Relaxed point defects in AlMg4Ag2In2LiS10 (C2)

Each is one defect in a periodic cell, named by the atoms that it adds and removes. Nearby atoms may have rearranged, and its site needn't be the most stable one. Unless it was free, the lattice is the bulk crystal's, which may come from another functional.

Mg in place of one S atom (Ag6Al3In6Li3Mg13S29, charge +2), loosely relaxed in r2SCAN:
60
Lattice="6.2644 8.6255 -0.0193 6.2644 -8.6255 -0.0193 -0.3391 0 -12.6619" pbc="T T T"
Al 5.996 -8.519 -12.657
Al 6.041 2.934 -12.675
Al 6.072 -2.902 -12.608
Mg 3.938 -0.393 -12.362
S 7.839 1.666 -12.165
S 7.874 -4.13 -12.121
S 1.609 -1.096 -12.024
Mg 9.855 -2.767 -11.52
Mg 9.806 2.961 -11.447
S 5.285 4.177 -10.954
S 5.524 -7.185 -10.861
S 5.418 -1.561 -10.879
Ag 7.196 5.602 -10.259
Ag 7.266 0.192 -10.139
Ag 7.845 -5.517 -9.967
Mg 1.644 0.445 -9.874
S 9.122 -1.479 -9.584
S 9.116 4.203 -9.503
In 4.17 2.559 -9.066
In 10.857 0.056 -8.882
In 4.686 -2.947 -8.775
S 6.723 7.453 -8.536
S 6.29 1.492 -8.283
S 6.631 -4.267 -8.17
Mg 8.225 2.827 -7.652
Mg 8.49 -2.828 -7.584
S 10.291 1.545 -7.057
S 4.059 4.276 -7.145
S 3.962 -1.409 -6.959
Mg 1.622 -0.748 -6.494
Li 5.983 0.011 -6.399
Li 6.055 -5.757 -6.328
Li 5.923 5.339 -6.188
S 8.023 -1.327 -5.701
S 8.044 4.346 -5.682
S 1.735 1.479 -5.557
Mg 9.988 0.017 -5.165
Mg 3.693 2.889 -5.176
Mg 3.747 -2.925 -5.024
S 5.814 7.343 -4.763
S 5.546 1.475 -4.509
S 5.607 -4.284 -4.446
In 7.475 -2.862 -3.854
In 7.455 2.794 -3.831
In 1.221 0.138 -3.56
S 3.168 4.367 -3.252
S 9.384 1.365 -3.21
S 3.064 -1.469 -3.077
Ag 5.133 5.927 -2.719
Ag 4.89 -5.62 -2.46
Ag 5.059 0.022 -2.529
S 6.936 4.267 -1.785
S 6.962 -1.514 -1.688
S 6.932 -7.091 -1.644
Mg 2.627 3.068 -1.289
Mg 2.507 -2.887 -1.192
Mg 8.838 0.077 -1.24
S 10.9 -1.199 -0.633
S 4.573 1.735 -0.639
S 4.542 -4.056 -0.478

Mg in place of one S atom (Ag6Al3In6Li3Mg13S29, charge +4), loosely relaxed in r2SCAN:
60
Lattice="6.2644 8.6255 -0.0193 6.2644 -8.6255 -0.0193 -0.3391 0 -12.6619" pbc="T T T"
S 7.674 1.641 -12.308
S 7.696 -4.087 -12.189
S 1.379 -1.329 -12.14
Mg 3.528 -0.309 -12.088
Mg 9.699 2.845 -11.628
Mg 9.596 -2.74 -11.468
S 5.175 4.212 -11.016
S 5.32 -7.269 -10.918
S 5.295 -1.532 -10.926
Ag 7.241 0.135 -10.431
Ag 6.663 -5.301 -10.26
Ag 7.114 5.692 -10.224
S 8.941 4.009 -9.593
S 9.057 -1.482 -9.412
In 4.408 -3.07 -9.06
In 11.05 -0.013 -8.882
In 5.427 3.245 -8.838
S 6.614 7.12 -8.254
S 6.616 -3.928 -8.212
S 6.715 1.311 -8.175
Mg 6.693 -1.332 -8.118
Mg 8.844 -3.036 -7.505
Mg 8.63 2.753 -7.486
S 4.212 -1.395 -7.185
Mg 2.065 -0.253 -7.211
S 10.583 1.487 -7.022
S 4.363 4.192 -6.918
Li 6.139 -5.637 -6.384
Li 6.114 5.787 -6.254
Li 5.965 0.239 -6.003
S 7.942 -1.372 -5.865
S 7.999 4.342 -5.766
S 1.705 1.502 -5.666
Mg 9.917 0.045 -5.158
Mg 3.637 -2.878 -5.122
Mg 3.628 2.816 -4.983
S 5.455 -4.289 -4.536
S 5.446 7.222 -4.5
S 5.455 1.515 -4.235
In 7.281 -2.883 -3.881
In 1.005 0.013 -3.769
In 7.394 2.908 -3.831
S 9.225 -4.251 -3.265
S 2.952 -1.448 -3.251
S 9.282 1.429 -3.273
Ag 4.871 -5.634 -2.481
Ag 4.844 5.883 -2.458
Ag 4.768 0.02 -2.308
S 6.804 -1.471 -1.807
S 6.778 4.288 -1.806
S 6.812 -7.221 -1.741
Mg 8.73 0.045 -1.386
Mg 2.383 -2.832 -1.336
Mg 2.383 3.014 -1.329
S 4.397 -4.04 -0.535
S 10.671 -1.188 -0.509
S 4.327 1.744 -0.494
Al 6.256 -2.866 -0.098
Al 12.512 0.016 -0.058
Al 6.22 2.891 -0.131

Mg in place of one S atom (Ag6Al3In6Li3Mg13S29, charge -2), relaxed in r2SCAN:
60
Lattice="6.2644 8.6255 -0.0193 6.2644 -8.6255 -0.0193 -0.3391 0 -12.6619" pbc="T T T"
Al 12.096 -0.044 -12.649
S 1.432 -1.25 -12.254
S 7.739 -4.011 -12.246
S 7.661 1.578 -12.183
Mg 9.626 2.855 -11.517
Mg 9.791 -2.856 -11.422
Mg 3.15 0.168 -11.11
S 5.502 4.373 -11.064
S 5.26 -1.483 -10.963
Ag 6.646 -5.628 -10.791
S 11.332 1.154 -10.828
Ag 7.479 5.861 -10.283
Ag 7.225 0.045 -10.112
S 2.992 -4.445 -9.506
S 9.108 -1.59 -9.454
In 4.953 -3.032 -8.998
Mg 2.167 2.137 -8.959
In 4.7 3.03 -8.797
In 11.035 -0.218 -8.713
S 6.884 -4.433 -8.385
S 6.65 1.53 -8.192
S 6.564 6.876 -8.171
Mg 2.336 -0.529 -7.923
Mg 8.546 2.816 -7.591
Mg 8.687 -2.968 -7.464
S 4.335 -1.63 -7.081
S 10.465 1.414 -6.979
S 2.002 1.467 -6.631
S 4.343 4.504 -6.61
Li 6.226 -5.905 -6.478
Li 6.121 0.018 -6.388
Li 6.197 5.844 -5.994
S 8.061 -1.401 -5.657
S 8.094 4.271 -5.69
Mg 3.798 -3.037 -5.088
Mg 3.544 2.727 -5.131
Mg 10.056 -0.059 -5.025
S 5.703 -4.445 -4.591
S 5.461 1.363 -4.476
S 5.834 7.54 -4.386
In 7.335 2.763 -3.89
In 7.478 -2.957 -3.823
In 1.619 0.493 -3.774
S 3.158 -1.7 -3.224
S 9.255 1.358 -3.188
S 3.1 4.233 -3.151
Ag 5.003 5.918 -2.717
Ag 4.886 -5.671 -2.552
Ag 4.767 0.082 -2.388
S 6.832 -1.508 -1.815
S 6.824 4.164 -1.835
S 6.672 -7.098 -1.409
Mg 2.428 -2.874 -1.316
Mg 8.715 0.014 -1.257
Mg 2.439 2.846 -1.261
S 10.663 -1.305 -0.568
S 4.429 -4.124 -0.503
S 4.387 1.605 -0.366
Al 6.211 -2.808 -0.064
Al 6.217 2.893 -0.034

Mg in place of one S atom (Ag6Al3In6Li3Mg13S29, charge -4), loosely relaxed in r2SCAN:
60
Lattice="6.2644 8.6255 -0.0193 6.2644 -8.6255 -0.0193 -0.3391 0 -12.6619" pbc="T T T"
Al 12.143 0.005 -12.62
S 7.812 1.755 -12.337
S 1.396 -1.276 -12.167
S 7.524 -3.731 -11.969
Mg 3.107 0.459 -11.56
Mg 9.743 3.004 -11.462
Mg 9.774 -2.893 -11.435
S 5.175 -0.893 -11.424
S 5.571 4.451 -11.222
S 5.175 -7.332 -10.87
Ag 7.461 0.109 -10.374
Ag 1.665 2.172 -10.28
Ag 7.494 5.788 -10.049
S 9.119 -1.633 -9.452
S 3.102 -4.427 -9.425
Mg 4.871 -0.363 -8.95
In 5.489 -3.179 -8.932
In 10.992 -0.135 -8.851
In 4.041 2.862 -8.948
S 6.577 1.301 -8.29
S 7.051 -5.028 -8.195
S 6.705 7.276 -8.141
Mg 2.241 0.305 -7.754
Mg 8.432 2.748 -7.748
Mg 8.569 -3.2 -7.557
S 10.326 1.363 -6.99
S 4.027 -1.192 -6.807
S 4.236 4.468 -6.553
Li 6.027 -5.897 -6.27
Li 6.064 0 -6.263
Li 6.14 5.793 -6.304
S 7.904 -1.553 -5.757
S 8.055 4.291 -5.837
S 1.703 1.482 -5.577
Mg 9.833 -0.172 -5.17
Mg 3.599 -2.822 -5.148
Mg 3.585 2.906 -4.909
S 5.421 -4.298 -4.532
S 5.512 1.496 -4.529
S 5.463 7.165 -4.429
In 7.424 2.841 -3.956
In 7.4 -3.038 -3.849
In 1.033 0.012 -3.739
S 9.302 1.336 -3.297
S 2.95 -1.505 -3.18
S 9.091 -4.528 -2.883
Ag 4.806 0.09 -2.567
Ag 4.928 -5.706 -2.477
Ag 4.749 5.703 -2.482
S 6.841 -1.426 -1.974
S 6.934 4.289 -1.973
S 6.831 -7.228 -1.62
Mg 8.724 0.056 -1.316
Mg 2.438 -2.796 -1.226
S 4.529 1.832 -0.753
S 10.661 -1.229 -0.552
Mg 2.301 2.915 -0.56
S 4.467 -4 -0.548
Al 6.314 3.025 -0.167
Al 6.176 -2.543 -0.101

Mg in place of one S atom (Ag6Al3In6Li3Mg13S29, charge +3, atomic moments summing to 0.7 μB), relaxed in r2SCAN:
60
Lattice="6.2644 8.6255 -0.0193 6.2644 -8.6255 -0.0193 -0.3391 0 -12.6619" pbc="T T T"
Al 5.998 -8.521 -12.666
Al 6.035 2.932 -12.671
Al 6.074 -2.902 -12.596
Mg 3.937 -0.404 -12.381
S 7.877 -4.131 -12.122
S 7.813 1.648 -12.085
S 1.608 -1.104 -12.03
Mg 9.856 -2.768 -11.533
Mg 9.824 2.957 -11.44
S 5.276 4.172 -10.954
S 5.404 -1.562 -10.861
S 5.532 -7.205 -10.845
Ag 7.194 5.6 -10.269
Ag 7.258 0.168 -10.066
Ag 7.779 -5.534 -9.99
Mg 1.599 0.398 -9.894
S 9.114 -1.483 -9.585
S 9.108 4.199 -9.51
In 4.117 2.604 -9.088
In 10.859 0.044 -8.857
In 4.679 -2.971 -8.762
S 6.711 7.418 -8.516
S 6.273 1.515 -8.272
S 6.63 -4.282 -8.157
Mg 8.483 -2.838 -7.577
Mg 8.266 2.846 -7.637
S 4.074 4.283 -7.161
S 3.966 -1.412 -6.963
S 10.291 1.536 -7.038
Mg 1.639 -0.714 -6.503
Li 5.995 -0.099 -6.415
Li 6.052 -5.779 -6.317
Li 5.952 5.394 -6.259
S 8.038 -1.336 -5.687
S 8.045 4.356 -5.686
S 1.739 1.496 -5.554
Mg 3.67 2.928 -5.182
Mg 10 0.013 -5.133
Mg 3.741 -2.916 -5.016
S 5.826 7.343 -4.756
S 5.572 1.508 -4.596
S 5.607 -4.274 -4.447
In 7.479 -2.864 -3.834
In 7.484 2.823 -3.829
In 1.223 0.143 -3.559
S 9.376 1.372 -3.175
S 3.18 4.377 -3.241
S 3.088 -1.447 -3.071
Ag 5.142 5.94 -2.719
Ag 5.093 0.072 -2.627
Ag 4.887 -5.604 -2.478
S 6.945 4.256 -1.776
S 6.943 -1.503 -1.676
S 6.925 -7.086 -1.646
Mg 2.62 3.065 -1.294
Mg 2.511 -2.885 -1.198
Mg 8.828 0.069 -1.204
S 4.597 1.715 -0.702
S 10.898 -1.198 -0.636
S 4.548 -4.06 -0.48

Mg in place of one S atom (Ag6Al3In6Li3Mg13S29, charge -3, atomic moments summing to 0.4 μB), loosely relaxed in r2SCAN:
60
Lattice="6.2644 8.6255 -0.0193 6.2644 -8.6255 -0.0193 -0.3391 0 -12.6619" pbc="T T T"
Al 12.11 -0.004 -12.629
S 7.766 1.758 -12.32
S 1.343 -1.317 -12.161
S 7.499 -3.824 -11.957
Mg 3.077 0.429 -11.644
Mg 9.716 2.99 -11.479
Mg 9.72 -2.866 -11.449
S 5.143 -0.917 -11.382
S 5.381 4.292 -11.031
S 5.188 -7.303 -10.898
Ag 7.494 0.09 -10.422
Ag 1.792 2.175 -10.213
Ag 7.379 5.719 -10.083
S 9.134 -1.603 -9.451
S 3.065 -4.44 -9.438
In 5.487 -3.336 -8.958
Mg 5.067 -0.548 -8.923
In 11.017 -0.098 -8.877
In 4.196 2.659 -8.722
S 6.642 1.245 -8.277
S 7.134 -5.073 -8.188
S 6.75 7.339 -8.198
Mg 2.226 0.391 -7.698
Mg 8.455 2.756 -7.709
Mg 8.555 -3.155 -7.559
S 10.355 1.377 -7.003
S 4.009 -1.127 -6.849
S 4.284 4.507 -6.665
Li 6.025 -5.879 -6.261
Li 6.189 5.857 -6.347
Li 6.068 0.023 -6.221
S 7.915 -1.532 -5.754
S 8.045 4.311 -5.811
S 1.697 1.532 -5.533
Mg 3.59 -2.786 -5.184
Mg 9.838 -0.131 -5.165
Mg 3.6 2.973 -4.952
S 5.402 -4.265 -4.557
S 5.506 1.557 -4.539
S 5.478 7.193 -4.457
In 7.355 -2.999 -3.851
In 7.408 2.888 -3.902
In 1.053 0.012 -3.737
S 9.28 1.361 -3.287
S 2.962 -1.492 -3.192
S 9.098 -4.46 -2.937
Ag 4.871 0.078 -2.619
Ag 4.912 -5.682 -2.506
Ag 4.779 5.745 -2.508
S 6.839 -1.443 -1.929
S 6.889 4.314 -1.885
S 6.806 -7.241 -1.641
Mg 8.701 0.076 -1.315
Mg 2.445 -2.79 -1.24
S 4.494 1.81 -0.794
Mg 2.303 2.944 -0.718
S 4.457 -4.013 -0.552
S 10.635 -1.235 -0.556
Al 6.16 -2.577 -0.07
Al 6.244 3.011 -0.106

Mg in place of one Ag atom (Ag5Al3In6Li3Mg13S30, charge +1), loosely relaxed in r2SCAN:
60
Lattice="6.2644 8.6255 -0.0193 6.2644 -8.6255 -0.0193 -0.3391 0 -12.6619" pbc="T T T"
Al 5.908 2.856 -12.671
S 7.738 -4.123 -12.16
S 1.459 -1.263 -12.145
S 7.712 1.549 -12.086
Mg 9.725 -2.842 -11.48
Mg 3.425 0.033 -11.468
Mg 9.741 2.931 -11.477
S 5.315 -7.276 -10.947
S 5.388 -1.478 -10.91
S 5.32 4.216 -10.934
Ag 7.261 -5.722 -10.207
Mg 7.241 0.036 -10.178
Ag 7.258 5.794 -10.198
S 9.095 -1.438 -9.549
S 2.894 1.339 -9.506
S 9.162 4.24 -9.527
In 11.079 -0.011 -8.876
In 4.757 2.819 -8.882
In 4.789 -2.956 -8.821
S 6.694 1.407 -8.288
S 6.698 -4.303 -8.211
S 6.651 7.193 -8.209
Mg 8.534 -2.884 -7.583
Mg 2.243 -0.02 -7.565
Mg 8.53 2.879 -7.589
S 4.176 -1.414 -7.012
S 10.429 1.467 -7.026
S 4.189 4.323 -7.032
Li 6.095 -5.749 -6.343
Li 6.101 -0.018 -6.343
Li 6.087 5.753 -6.336
S 8.02 -1.414 -5.7
S 1.736 1.457 -5.68
S 7.998 4.334 -5.702
Mg 3.652 -2.879 -5.102
Mg 9.93 -0.004 -5.112
Mg 3.648 2.865 -5.112
S 5.501 -4.296 -4.498
S 5.51 1.453 -4.527
S 5.502 7.195 -4.483
In 7.391 -2.932 -3.85
In 1.119 -0.048 -3.822
In 7.385 2.822 -3.847
S 3.02 -1.5 -3.186
S 9.295 1.391 -3.194
S 3.029 4.246 -3.188
Ag 4.945 -5.694 -2.483
Ag 4.933 0.041 -2.528
Ag 4.948 5.769 -2.486
S 6.872 -7.275 -1.757
S 6.877 -1.519 -1.765
S 6.892 4.189 -1.733
Mg 8.757 0.026 -1.29
Mg 2.471 -2.826 -1.247
Mg 2.475 2.917 -1.245
S 4.468 -4.092 -0.517
S 10.725 -1.253 -0.549
S 4.462 1.609 -0.54
Al 6.292 -2.868 -0.031
Al 0.004 -0.004 -0.009

Al in place of one S atom (Ag6Al4In6Li3Mg12S29, charge +1), loosely relaxed in r2SCAN:
60
Lattice="6.2644 8.6255 -0.0193 6.2644 -8.6255 -0.0193 -0.3391 0 -12.6619" pbc="T T T"
Al 6.074 -3.025 -12.595
Al -0.23 -0.057 -12.634
S 1.592 -1.298 -12.153
S 7.79 1.64 -12.167
S 7.791 -4.336 -11.917
Mg 3.682 -0.065 -11.753
Mg 9.843 2.85 -11.497
Mg 9.754 -2.896 -11.428
S 5.332 4.131 -11.01
S 5.558 -7.283 -10.903
S 5.462 -1.591 -10.929
Ag 7.199 5.665 -10.249
Ag 7.265 0.223 -10.054
Ag 1.728 1.973 -9.98
In 4.545 1.899 -9.793
S 9.177 4.165 -9.571
S 9.151 -1.434 -9.549
In 4.692 -2.916 -8.943
In 11.066 -0.027 -8.898
S 6.67 7.17 -8.287
S 6.381 1.557 -8.155
S 6.627 -4.061 -7.85
Mg 2.138 0.07 -7.688
Mg 8.359 2.84 -7.676
Al 2.053 3.033 -7.708
Mg 8.474 -2.512 -7.474
S 4.063 -1.339 -7.14
S 10.334 1.474 -7.074
S 3.822 4.276 -7.061
Li 5.962 0.056 -6.36
Li 6.026 5.701 -6.437
Li 5.78 -5.68 -6.162
S 7.962 4.329 -5.761
S 1.687 1.592 -5.748
S 7.903 -1.225 -5.534
Mg 3.582 -2.831 -5.211
Mg 9.899 0.086 -5.089
Mg 3.681 2.963 -4.985
S 5.501 7.263 -4.583
S 5.482 1.484 -4.491
S 5.403 -4.193 -4.367
In 7.398 2.834 -3.873
In 7.358 -2.884 -3.791
In 1.089 -0.041 -3.754
S 3.022 -1.472 -3.259
S 9.297 1.414 -3.155
S 9.278 -4.297 -3.131
Ag 5.078 -0.139 -2.596
Ag 4.978 5.894 -2.544
Ag 4.976 -5.751 -2.437
S 6.935 4.289 -1.84
S 6.947 -7.273 -1.712
S 6.971 -1.586 -1.63
Mg 2.579 -2.86 -1.295
Mg 8.81 0.034 -1.216
Mg 2.554 2.939 -1.172
S 4.594 1.621 -0.757
S 4.546 -4.142 -0.5
S 10.799 -1.26 -0.494
Al 6.351 2.911 -0.13

Al in place of one S atom (Ag6Al4In6Li3Mg12S29, charge +3), loosely relaxed in r2SCAN:
60
Lattice="6.2644 8.6255 -0.0193 6.2644 -8.6255 -0.0193 -0.3391 0 -12.6619" pbc="T T T"
Al 6.058 -2.988 -12.654
Al -0.218 0.012 -12.624
S 1.531 -1.363 -12.22
S 7.81 1.62 -12.193
S 7.847 -4.238 -12.097
Mg 3.725 -0.432 -12.087
Mg 9.792 -2.798 -11.55
Mg 9.867 2.812 -11.531
S 5.371 4.247 -11.033
S 5.622 -7.213 -10.886
S 5.473 -1.616 -10.9
Ag 7.341 5.706 -10.262
Ag 7.893 -5.921 -10.123
Ag 7.3 0.197 -10.134
S 9.172 -1.432 -9.628
S 9.152 4.089 -9.592
In 4.396 2.637 -9.359
In 4.645 -3.006 -8.974
In 11.066 -0.007 -8.943
S 6.271 1.497 -8.299
S 6.602 7.092 -8.309
S 6.734 -4.284 -8.17
Mg 8.272 2.781 -7.702
Mg 8.452 -2.56 -7.619
Al 2.183 2.978 -7.632
Mg 2.126 -0.373 -7.348
S 4.182 -1.539 -7.066
S 10.285 1.462 -7.131
S 3.901 4.296 -7.058
Li 5.98 0.025 -6.394
Li 6.093 5.658 -6.426
Li 5.787 -5.754 -6.29
S 1.768 1.581 -5.937
S 7.948 4.258 -5.755
S 7.932 -1.293 -5.655
Mg 9.888 0.067 -5.161
Mg 3.633 -3.018 -5.146
Mg 3.752 2.903 -4.969
S 5.533 7.25 -4.684
S 5.528 -4.307 -4.454
S 5.481 1.37 -4.454
In 7.392 2.751 -3.871
In 7.387 -2.884 -3.846
In 1.023 -0.299 -3.502
S 3.09 -1.535 -3.227
S 9.326 1.378 -3.208
S 3.072 4.347 -3.172
Ag 5.035 5.925 -2.586
Ag 4.935 -5.722 -2.469
Ag 4.991 -0.013 -2.389
S 6.869 4.211 -1.855
S 6.94 -7.251 -1.754
S 6.936 -1.567 -1.696
Mg 2.523 -2.984 -1.315
Mg 8.798 0.036 -1.27
Mg 2.579 2.94 -1.273
S 10.837 -1.183 -0.582
S 4.548 -4.143 -0.517
S 4.521 1.644 -0.486
Al 6.377 2.887 -0.073

Al in place of one S atom (Ag6Al4In6Li3Mg12S29, charge +5), loosely relaxed in r2SCAN:
60
Lattice="6.2644 8.6255 -0.0193 6.2644 -8.6255 -0.0193 -0.3391 0 -12.6619" pbc="T T T"
S 7.744 -4.264 -12.207
S 1.389 -1.01 -12.113
S 7.576 1.64 -12.072
Mg 3.8 -0.012 -11.807
Mg 9.626 -2.859 -11.474
Mg 9.213 3.258 -11.476
S 5.321 -1.668 -10.965
S 5.23 4.269 -10.977
Ag 7.144 5.745 -10.254
Ag 7.544 -5.686 -10.17
Ag 7.039 0.036 -10.174
Al 1.129 0.168 -10.238
S 3.008 1.165 -9.689
S 8.85 -1.652 -9.491
S 8.974 4.313 -9.388
In 4.73 -2.984 -8.888
In 4.992 3.077 -8.804
S 6.532 7.693 -8.575
S 6.481 -4.565 -8.287
In 10.355 -0.345 -8.22
S 6.59 1.444 -8.184
Mg 8.219 -3.059 -7.533
Mg 2.436 0.031 -7.473
Mg 8.368 2.911 -7.453
S 4.237 -1.448 -7.053
S 4.093 4.46 -7.046
S 10.286 1.53 -6.799
Li 6.048 -5.821 -6.286
Li 6.09 -0.016 -6.305
Li 5.964 5.521 -5.931
S 1.808 1.585 -5.793
S 8.033 -1.403 -5.742
S 8.002 4.408 -5.587
Mg 3.729 -2.855 -5.126
Mg 3.692 2.981 -5.075
Mg 9.788 0.058 -4.877
S 5.593 -4.25 -4.541
S 5.467 1.475 -4.544
S 5.503 7.328 -4.492
In 1.246 0 -4.038
In 7.471 -2.892 -3.837
In 7.284 2.848 -3.812
S 3.08 -1.435 -3.211
S 3.228 4.472 -3.172
S 9.178 1.469 -3.047
Ag 4.878 -5.662 -2.672
Ag 5.064 0.014 -2.555
Ag 5.079 6.191 -2.311
S 6.883 -7.224 -2.024
Mg 2.775 -3.253 -1.729
S 6.858 -1.587 -1.731
S 6.84 4.359 -1.739
Mg 2.519 2.968 -1.417
Mg 8.553 0.11 -1.194
Al 6.319 8.234 -0.904
S 4.477 1.709 -0.714
S 4.545 -4.306 -0.511
S 10.596 -0.998 -0.283
Al 6.215 2.935 -0.075
Al 6.304 -2.981 -0.036

Al in place of one S atom (Ag6Al4In6Li3Mg12S29, charge -1), relaxed in r2SCAN:
60
Lattice="6.2644 8.6255 -0.0193 6.2644 -8.6255 -0.0193 -0.3391 0 -12.6619" pbc="T T T"
Al 5.941 2.865 -12.667
S 7.792 -4.074 -12.273
S 1.599 -1.444 -12.256
S 7.778 1.699 -12.096
Mg 3.439 -0.032 -11.497
Mg 9.756 -2.76 -11.444
Mg 9.687 3.233 -11.42
Al 5.51 -7.032 -10.907
S 5.347 -1.551 -10.937
S 5.294 4.214 -10.942
Ag 7.371 -5.32 -10.16
Ag 7.341 0.004 -10.187
Ag 7.13 5.97 -10.172
S 2.746 1.366 -9.605
S 9.18 -1.549 -9.459
S 9.019 4.374 -9.41
In 4.755 -2.931 -8.861
In 11.172 0.041 -8.919
In 4.708 2.791 -8.908
S 6.605 1.445 -8.242
S 6.617 -4.276 -8.071
S 6.621 7.078 -8.012
Mg 2.193 -0.079 -7.651
Mg 8.517 -2.853 -7.55
Mg 8.506 2.81 -7.573
S 4.181 -1.373 -7.039
S 4.113 4.27 -7.027
S 10.341 1.406 -6.883
Li 6.091 0.003 -6.362
Li 5.983 -5.841 -6.304
Li 6.039 5.621 -6.272
S 1.72 1.44 -5.786
S 7.994 4.285 -5.665
S 7.971 -1.424 -5.64
Mg 3.67 -2.921 -5.199
Mg 3.621 2.815 -5.134
Mg 9.902 -0.055 -5.047
S 5.491 -4.324 -4.467
S 5.496 1.435 -4.508
S 5.472 7.117 -4.467
In 1.122 -0.106 -3.966
In 7.37 -2.948 -3.811
In 7.405 2.763 -3.828
S 3.058 -1.513 -3.319
S 3.02 4.214 -3.213
S 9.292 1.339 -3.126
Ag 5.037 -5.832 -2.476
Ag 4.932 0.011 -2.506
Ag 4.899 5.766 -2.423
S 6.996 -7.384 -1.918
S 6.919 -1.482 -1.752
S 6.864 4.185 -1.778
Mg 2.51 -2.884 -1.427
Mg 2.484 2.854 -1.286
Mg 8.805 0.069 -1.141
S 4.494 -4.069 -0.671
S 10.797 -1.218 -0.524
S 4.485 1.597 -0.533
Al 6.272 -2.855 -0.057
Al 0.204 -0.032 -0.015

Al in place of one S atom (Ag6Al4In6Li3Mg12S29, charge -3), loosely relaxed in r2SCAN:
60
Lattice="6.2644 8.6255 -0.0193 6.2644 -8.6255 -0.0193 -0.3391 0 -12.6619" pbc="T T T"
Al 5.851 2.86 -12.654
Al 12.077 0.011 -12.628
S 7.693 -3.947 -12.324
S 1.358 -1.265 -12.172
S 7.689 1.622 -12.165
Mg 9.726 -2.883 -11.408
Mg 9.641 2.947 -11.449
Mg 3.167 0.08 -11.093
S 5.266 -1.443 -11.015
S 5.387 4.267 -10.975
S 5.11 -7.321 -10.859
Ag 7.249 -5.762 -10.669
Ag 7.338 5.782 -10.24
Ag 7.207 0.043 -10.134
S 2.989 -4.333 -9.454
S 9.155 -1.528 -9.473
Al 2.5 1.777 -9.146
In 4.916 -2.823 -8.903
In 11.072 -0.097 -8.806
In 4.823 2.775 -8.717
S 6.787 -4.231 -8.452
S 6.524 6.939 -8.16
S 6.874 1.479 -8.105
Mg 2.391 -0.601 -7.97
Mg 8.667 -2.974 -7.545
Mg 8.666 2.904 -7.543
S 10.534 1.449 -6.964
S 4.305 -1.558 -6.869
S 1.952 1.553 -6.889
S 4.314 4.411 -6.722
Li 6.229 -5.73 -6.636
Li 6.168 -0.004 -6.333
Li 6.117 5.814 -6.059
S 8.092 -1.447 -5.663
S 8.071 4.306 -5.631
Mg 3.45 2.668 -5.214
Mg 10.034 -0.041 -5.056
Mg 3.767 -3.011 -4.965
S 5.675 -4.444 -4.573
S 5.423 1.39 -4.493
S 5.734 7.443 -4.382
In 1.503 0.45 -3.943
In 7.292 2.779 -3.856
In 7.483 -2.984 -3.82
S 9.227 1.363 -3.192
S 3.054 4.129 -3.171
S 3.061 -1.646 -3.143
Ag 4.896 5.862 -2.663
Ag 4.906 -5.714 -2.521
Ag 4.756 0.088 -2.419
S 6.811 -1.477 -1.861
S 6.779 4.167 -1.781
S 6.74 -7.184 -1.522
Mg 2.368 -2.851 -1.242
Mg 8.704 0.023 -1.238
Mg 2.422 2.845 -1.145
S 4.396 -4.106 -0.528
S 10.654 -1.292 -0.539
S 4.391 1.562 -0.369
Al 6.182 -2.785 -0.096

Al in place of one S atom (Ag6Al4In6Li3Mg12S29, charge +2, atomic moments summing to 0.5 μB), loosely relaxed in r2SCAN:
60
Lattice="6.2644 8.6255 -0.0193 6.2644 -8.6255 -0.0193 -0.3391 0 -12.6619" pbc="T T T"
Al -0.218 -0.026 -12.657
Al 6.057 -2.991 -12.628
S 1.599 -1.275 -12.168
S 7.828 1.632 -12.204
S 7.796 -4.302 -11.987
Mg 3.655 -0.047 -11.698
Mg 9.76 -2.863 -11.517
Mg 9.864 2.853 -11.523
S 5.37 4.204 -11.038
S 5.598 -7.261 -10.904
S 5.429 -1.578 -10.917
Ag 7.29 5.72 -10.292
Ag 7.26 0.169 -10.192
Ag 1.777 1.997 -10.116
S 9.15 -1.458 -9.612
S 9.157 4.132 -9.588
In 4.499 2.359 -9.478
In 4.661 -2.956 -8.97
In 11.041 -0.035 -8.941
S 6.597 7.105 -8.296
S 6.409 1.458 -8.248
S 6.603 -4.154 -7.902
Mg 8.343 2.81 -7.687
Al 1.931 2.908 -7.733
Mg 8.481 -2.612 -7.599
Mg 2.105 -0.126 -7.602
S 3.818 4.077 -7.273
S 4.097 -1.401 -7.137
S 10.319 1.449 -7.109
Li 6.021 -0.015 -6.384
Li 6.122 5.731 -6.376
Li 5.715 -5.707 -6.14
S 1.676 1.548 -5.814
S 7.981 4.301 -5.768
S 7.977 -1.33 -5.634
Mg 3.603 -2.869 -5.188
Mg 9.908 0.046 -5.139
Mg 3.716 2.86 -5.062
S 5.514 7.238 -4.589
S 5.531 1.431 -4.514
S 5.425 -4.213 -4.365
In 7.423 2.813 -3.87
In 7.387 -2.907 -3.827
In 1.083 -0.095 -3.713
S 3.065 -1.449 -3.264
S 9.323 1.383 -3.208
S 3.051 4.277 -3.213
Ag 4.987 5.834 -2.551
Ag 5.092 -0.064 -2.53
Ag 4.961 -5.768 -2.438
S 6.952 4.271 -1.844
S 6.953 -7.255 -1.747
S 6.988 -1.595 -1.679
Mg 2.595 -2.848 -1.308
Mg 8.825 0.029 -1.265
Mg 2.574 2.955 -1.228
S 4.59 1.635 -0.655
S 10.831 -1.236 -0.557
S 4.549 -4.134 -0.523
Al 6.39 2.905 -0.114
